Relaxed structures from a DFT study of amorphous Ta45Al30C25; melt-quenched

They can include metastable forms, forms that only their symmetry keeps from distorting, and reference structures, such as a clean host or a free molecule. Many lattices were held, and may come from another functional. Learned potentials proposed many of the starting structures, and made any amorphous part.

A cell of the glass (42 Al, 35 C and 63 Ta atoms), relaxed in PBEsol with its volume free:
140
Lattice="12.5882 0 0 0 12.5882 0 0 0 12.5882" pbc="T T T"
Ta 3.901 4.97 0.163
Al 2.496 7.372 0.193
Ta 4.51 9.126 0.496
Ta 1.251 9.846 0.54
Al 9.146 6.372 0.561
Al 11.24 10.977 0.61
Ta 11.326 4.036 0.676
Ta 6.302 6.686 0.691
Ta 10.497 1.217 0.865
C 12.419 2.165 1.127
Al 7.842 8.968 1.069
Ta 0.868 0.275 1.193
C 5.501 0.581 1.302
Ta 12.241 6.945 1.266
Ta 8.706 11.547 1.29
Ta 3.657 12.064 1.279
C 4.167 6.978 1.429
C 0.451 5.027 1.545
C 2.693 1.355 1.616
Ta 7.411 1.413 1.614
Al 6.116 11.286 1.647
Ta 4.542 2.379 1.846
Ta 1.548 3.177 1.784
Al 7.426 4.505 2.106
C 1.214 8.169 2.14
Ta 2.199 6.012 2.432
C 4.264 10.232 2.385
Al 11.994 9.237 2.51
Al 9.654 3.349 2.625
Ta 4.852 5.173 2.7
Al 7.343 7.09 3.112
Al 10.274 7.138 3.088
Al 12.054 1.929 3.174
Ta 4.565 8.151 3.206
Ta 2.166 10.094 3.222
Ta 11.415 11.71 3.158
Al 9.463 9.864 3.276
Ta 12.075 4.853 3.428
C 0.736 12.411 3.407
Al 9.455 0.853 3.633
Ta 2.465 0.901 3.711
C 5.253 3.352 3.74
Al 6.877 9.612 3.846
Al 4.526 11.562 4.044
Al 7.215 12.195 4.018
C 5.37 6.358 4.234
Ta 0.525 7.42 4.182
Al 7.596 3.021 4.377
Al 3.093 3.644 4.354
C 1.456 5.368 4.414
C 2.789 8.363 4.413
Ta 5.368 1.565 4.797
Al 11.979 9.802 5.133
Al 8.286 5.593 5.161
Ta 3.319 6.446 5.199
Al 10.178 3.266 5.262
Al 0.022 0.284 5.364
Ta 0.479 3.081 5.368
Al 10.81 6.1 5.363
Ta 5.545 4.631 5.539
Ta 9.128 8.338 5.453
Ta 6.338 7.529 5.63
Al 2.297 11.381 5.703
Ta 9.986 11.522 5.821
Al 4.271 9.35 5.879
Ta 1.632 8.743 6.22
Ta 7.933 1.037 6.309
Ta 6.834 10.515 6.388
Ta 2.852 1.498 6.524
Ta 0.945 5.553 6.48
C 10.45 9.58 6.598
C 0.703 1.669 6.839
Al 5.057 12.403 6.893
C 4.902 6.48 6.953
C 7.718 8.435 7.005
C 11.499 12.271 7.119
Ta 11.485 7.744 7.191
Al 11.248 1.773 7.307
Ta 8.092 3.921 7.317
C 8.335 11.742 7.348
Al 3.33 4.402 7.385
Ta 11.045 4.573 7.543
C 3.014 12.253 7.466
Ta 5.433 2.479 7.571
Ta 3.189 7.219 8.045
Ta 0.901 12.511 8.118
C 7.537 2.079 8.159
Ta 8.725 6.665 8.175
Ta 5.981 8.106 8.196
Ta 8.88 9.772 8.155
Ta 2.943 10.281 8.209
Ta 11.637 10.43 8.228
C 3.282 2.534 8.359
Ta 5.753 5.269 8.534
Ta 1.134 2.874 8.583
Al 9.866 12.399 8.597
C 11.114 6.34 8.846
Al 0.848 8.557 8.805
C 9.37 4.521 8.938
Al 5.535 10.577 8.914
Ta 7.164 0.156 8.982
Ta 0.67 5.906 9.176
Ta 3.953 0.576 9.272
C 4.218 8.842 9.296
C 1.122 10.557 9.335
Ta 9.462 2.362 9.393
C 6.974 6.731 9.557
C 0.748 1.113 9.834
Al 10.571 8.106 9.757
Al 6.804 2.863 9.93
Ta 4.098 3.34 10.152
C 0.657 4.098 10.26
C 5.576 12.01 10.321
Ta 11.062 4.5 10.375
Al 3.152 5.907 10.354
Ta 8.157 5.163 10.618
Ta 5.213 7.505 10.727
Ta 2.641 9.006 10.751
Al 12.334 10.049 10.832
Ta 11.449 0.187 10.866
Ta 8.015 8.086 10.87
Ta 9.539 10.59 10.871
Ta 1.75 12.076 10.879
C 10.746 2.328 11.234
Al 0.271 7.515 11.35
Al 4.118 11.168 11.355
Al 8.263 0.559 11.503
Ta 0.337 2.401 11.491
Ta 6.767 10.597 11.545
Ta 5.508 1.115 11.777
C 9.741 4.868 12.043
Ta 1.205 5.043 12.095
C 0.234 11.496 12.149
Al 2.866 1.736 12.179
Al 8.905 3.047 12.229
C 6.391 8.573 12.22
C 9.923 12.178 12.221
C 4.538 2.988 12.282
Al 6.368 3.875 12.415
Al 10.532 8.519 12.42

A cell of the glass (42 Al, 35 C and 63 Ta atoms), relaxed in PBEsol with its volume free:
140
Lattice="12.6072 0 0 0 12.6072 0 0 0 12.6072" pbc="T T T"
Ta 5.918 0.527 0.284
Al 8.957 3.371 0.302
C 3.629 3.527 0.424
C 9.27 6.978 0.428
C 1.349 11.528 0.37
Ta 5.653 9.591 0.492
Al 11.746 5.146 0.574
Ta 11.218 7.907 0.605
Ta 11.448 2.206 0.655
Ta 1.5 3.7 0.793
Al 7.922 10.944 0.803
Al 0.939 9.655 0.879
C 7.239 2.319 1.018
Ta 1.346 6.882 0.961
Al 12.257 12.095 1.067
Ta 3.339 11.485 1.167
Ta 5.492 6.885 1.357
Ta 8.636 0.81 1.542
C 3.409 6.426 1.534
C 10.555 3.859 1.609
Ta 3.617 1.693 1.664
Al 8.087 8.243 1.859
Ta 10.327 10.439 1.918
Ta 7.153 4.409 2.139
C 0.603 5.161 2.059
Ta 9.573 5.68 2.133
Ta 4.229 4.419 2.287
C 4.6 10.252 2.335
Al 1.04 1.741 2.522
Ta 3.29 8.438 2.468
C 10.86 8.407 2.566
Al 5.913 11.801 2.73
Ta 6.184 1.95 2.919
C 2.899 12.593 2.919
Ta 11.12 0.797 3.093
C 5.811 5.627 3.128
C 11.959 11.397 3.062
C 9.348 12.034 3.102
Ta 12.095 6.67 3.215
C 1.331 7.783 3.153
Al 9.396 3 3.251
Ta 12.09 3.791 3.3
Al 2.077 5.723 3.373
C 4.229 2.733 3.571
Ta 5.874 9.128 3.615
Ta 12.52 9.454 3.703
Al 8.192 10.486 3.836
Al 0.99 12.135 3.959
Ta 3.349 10.738 4.137
Ta 7.537 6.302 4.206
Ta 9.689 8.243 4.337
Ta 8.139 0.629 4.383
C 5.939 0.53 4.52
Ta 4.585 6.644 4.523
Ta 3.823 0.918 4.616
Al 5.696 4.071 4.594
C 4.009 8.711 4.644
Ta 10.562 11.425 4.849
Ta 3.062 3.812 5.073
C 1.444 10.357 5.102
Ta 10.416 5.104 5.187
Ta 0.787 1.992 5.286
C 2.659 5.963 5.316
Ta 2.07 8.091 5.267
C 11.192 9.363 5.356
Ta 8.039 3.674 5.547
C 11.937 3.547 5.589
Al 5.947 11.349 5.585
Ta 10.366 2.043 5.794
Ta 0.671 5.195 5.879
Al 7.172 8.581 5.946
Al 11.737 7.448 6.042
C 8.303 1.554 6.288
Ta 6.21 1.383 6.528
Ta 1.896 11.979 6.516
Ta 6.244 5.904 6.698
Al 4.263 9.477 6.706
Al 8.756 12.108 6.742
Al 9.697 9.627 6.779
Ta 12.605 9.989 6.759
Ta 9.115 6.885 6.911
Al 11.817 0.089 7.101
Al 2.979 1.862 7.082
C 1.015 1.211 7.251
Ta 3.416 6.155 7.271
Al 4.633 3.716 7.432
C 2.896 8.21 7.55
C 7.213 7.523 7.684
Ta 12.465 2.962 7.797
Al 9.564 4.132 7.809
Ta 4.224 12.144 7.885
C 10.665 2.029 7.988
Al 7.039 3.808 8.055
Ta 0.944 7.461 8.109
Ta 11.465 5.763 8.338
Ta 8.643 1.649 8.409
Al 5.415 7.564 8.498
Al 6.779 12.011 8.499
Ta 2.276 9.989 8.651
C 0.172 9.385 8.797
Ta 7.65 9.221 8.972
Ta 10.699 8.586 9.092
Ta 1.619 0.741 9.256
C 3.706 1.161 9.294
Al 2.515 4.457 9.304
Ta 8.07 6.345 9.405
Ta 5.683 1.967 9.523
C 12.376 4.256 9.49
Al 12.327 11.216 9.505
Al 9.312 11.782 9.567
Ta 4.872 9.869 9.744
Ta 5.329 4.957 9.83
Al 3.147 7.344 9.816
Al 11.281 1.177 9.855
C 12.011 7.127 9.851
C 9.381 9.887 10.151
Al 7.825 3.651 10.411
Al 10.588 3.856 10.627
Al 4.214 12.274 10.713
Ta 0.64 2.901 10.805
Ta 0.622 8.579 10.817
Ta 0.474 5.739 10.927
Al 10.288 6.498 11.004
C 6.613 9.391 10.985
Al 6.768 11.346 11.041
Al 7.946 1.099 11.114
Ta 5.698 7.519 11.128
Al 1.827 11.03 11.134
Ta 3.437 2.341 11.217
C 2.076 7.094 11.532
Ta 8.492 8.534 11.627
Al 10.888 10.075 11.627
C 5.601 5.56 12.01
Ta 3.467 5.491 12.109
Al 10.203 12.544 12.145
Ta 7.733 5.744 12.15
Al 3.282 8.663 12.171
Al 1.511 0.856 12.395
C 3.724 0.534 12.451
Ta 5.761 3.453 12.523

A cell of the glass (42 Al, 35 C and 63 Ta atoms), relaxed in PBEsol with its volume free:
140
Lattice="12.5745 0 0 0 12.5745 0 0 0 12.5745" pbc="T T T"
Al 4.883 1.565 0.011
C 8.822 4.519 0.014
Ta 10.902 4.125 0.169
Ta 6.974 9.179 0.298
Ta 6.775 4.532 0.487
C 6.979 6.842 0.563
Ta 9.13 6.525 0.728
Al 3.909 9.465 0.709
Ta 4.847 6.474 0.841
C 3.1 7.717 0.934
Ta 10.579 10.659 0.879
C 8.441 10.817 0.918
Ta 1.196 8.67 1.034
C 2.268 10.609 0.998
C 5.451 10.614 0.967
Al 8.824 2.697 1.195
Ta 2.012 5.869 1.162
Al 11.978 6.414 1.236
Ta 6.778 12.213 1.213
Al 4.053 3.809 1.343
Ta 3.887 12.036 1.434
C 11.121 0.013 1.494
Ta 2.144 1.776 1.48
Ta 0.707 12.022 1.582
Al 0.389 3.899 1.838
Al 9.151 0.226 2.094
Ta 6.212 2.347 2.296
C 3.624 5.53 2.43
Ta 11.356 1.923 2.477
Al 10.531 8.101 2.454
Ta 6.921 7.352 2.69
C 2.434 0.041 2.888
C 10.478 10.051 2.906
Ta 8.41 10.181 2.936
Al 10.6 4.689 2.97
C 0.674 5.44 2.99
Al 12.434 9.811 2.997
Ta 5.593 10.127 3.029
C 0.912 2.547 3.088
Al 7.97 4.68 3.054
Ta 3.626 7.729 3.14
Ta 2.483 10.322 3.238
Ta 5.35 5.12 3.41
Ta 11.141 12.014 3.809
Al 9.007 2.118 3.949
Al 3.894 2.739 3.939
Ta 0.579 7.315 3.873
Ta 6.952 0.16 4.059
Al 2.534 5.137 4.06
C 5.382 1.494 4.22
C 5.471 8.155 4.211
Ta 1.232 0.939 4.35
Ta 9.22 6.798 4.367
Ta 3.967 12.356 4.483
Ta 0.128 3.87 4.553
C 7.152 10.735 4.668
Al 6.636 3.089 4.928
C 2.508 6.983 4.883
Ta 10.495 9.32 4.962
Ta 7.22 8.742 5.33
Al 4.495 9.706 5.29
C 2.641 10.717 5.292
Al 0.54 10.642 5.437
Al 7.006 5.914 5.571
Al 8.913 11.533 5.64
Ta 11.019 1.633 5.721
Al 9.387 4.223 5.733
Al 4.511 7.026 5.7
C 12.375 12.53 5.665
Al 11.442 6.098 5.818
Ta 4.639 4.423 6.139
Ta 2.253 8.752 6.136
C 2.783 0.864 6.155
Ta 2.322 2.944 6.272
C 10.106 7.736 6.331
Ta 5.073 1.448 6.461
Ta 1.629 5.882 6.523
Ta 8.202 1.708 6.612
Ta 6.32 11.257 6.716
Ta 12.191 8.435 6.94
C 9.789 0.449 7.056
Ta 11.162 11.439 7.082
Ta 3.307 11.465 7.168
Al 12.166 3.548 7.272
C 6.974 9.264 7.377
Ta 0.84 0.788 7.455
C 3.044 4.48 7.555
Ta 9.159 9.331 7.714
C 6.741 0.67 7.757
Ta 6.858 4.326 7.806
Al 4.551 8.591 7.908
Ta 9.616 6.545 8.035
Ta 6.983 7.242 8.04
C 2.704 9.53 8.069
Al 9.427 3.741 8.373
C 5.003 10.795 8.395
Al 4.254 2.944 8.535
Al 12.272 5.999 8.53
Ta 0.871 10.556 8.617
Ta 8.483 12.1 8.551
Ta 4.213 5.853 8.725
Ta 10.727 1.267 8.848
Ta 1.822 7.721 8.827
C 0.22 2.382 8.851
C 12.156 12.251 8.931
Al 7.273 2.138 9.173
Ta 1.725 4.199 9.188
Ta 5.413 0.13 9.277
Al 2.711 0.211 9.399
C 6.278 5.699 9.393
Al 11.608 8.391 9.498
Ta 6.582 9.851 9.521
C 8.801 10.219 9.62
Ta 3.585 10.16 9.921
Ta 11.631 3.738 10.06
C 2.533 6.035 10.064
Ta 10.888 11.028 10.209
C 9.517 0.256 10.343
Ta 8.111 5.454 10.417
Al 5.799 4.013 10.48
Ta 0.478 1.167 10.602
Al 5.953 7.315 10.598
Ta 8.916 8.319 10.581
Al 10.655 6.205 10.803
Al 3.084 2.231 10.909
Al 9.099 3.029 11.007
Al 1.057 9.295 10.99
Ta 0.712 6.284 11.212
C 5.094 9.126 11.193
Ta 3.324 7.621 11.323
Ta 8.375 11.317 11.42
Al 3.508 4.923 11.472
Al 5.418 11.311 11.631
Al 7.361 1.278 11.67
C 7.59 7.187 11.849
Al 2.237 11.812 11.815
C 12.003 2.493 11.857
Al 1.148 3.618 11.985
Ta 10.519 0.973 12.128
Al 11.287 8.4 12.111
